Relaxed point defects in TiWB4 (P6/mmm)

Each is one defect in a periodic cell, named by the atoms that it adds and removes. Nearby atoms may have rearranged, and its site needn't be the most stable one. Unless it was free, the lattice is the bulk crystal's, which may come from another functional.

One interstitial H atom (B12HTi3W3), relaxed in r2SCAN with the lattice free:
19
Lattice="-4.5837 -2.6464 0 4.5837 -2.6464 0 0 0 6.4542" pbc="T T T"
H 0.043 -3.547 0.23
B -3.013 -3.547 1.577
B 0.043 -3.547 1.601
B -2.992 -1.795 1.607
B 0.043 -1.759 1.607
B 3.078 -1.795 1.607
B -1.485 -0.901 1.577
W -4.541 -2.67 3.213
W -1.489 -2.663 3.213
W 1.575 -2.663 3.213
B 0.043 -3.547 4.825
B -1.486 -4.43 4.852
B -3.013 -3.547 4.86
B -3.012 -1.783 4.852
B 0.043 -1.782 4.852
B -1.485 -0.901 4.86
Ti -1.514 -2.648 6.441
Ti 1.6 -2.648 6.441
Ti 0.043 -0.052 6.441
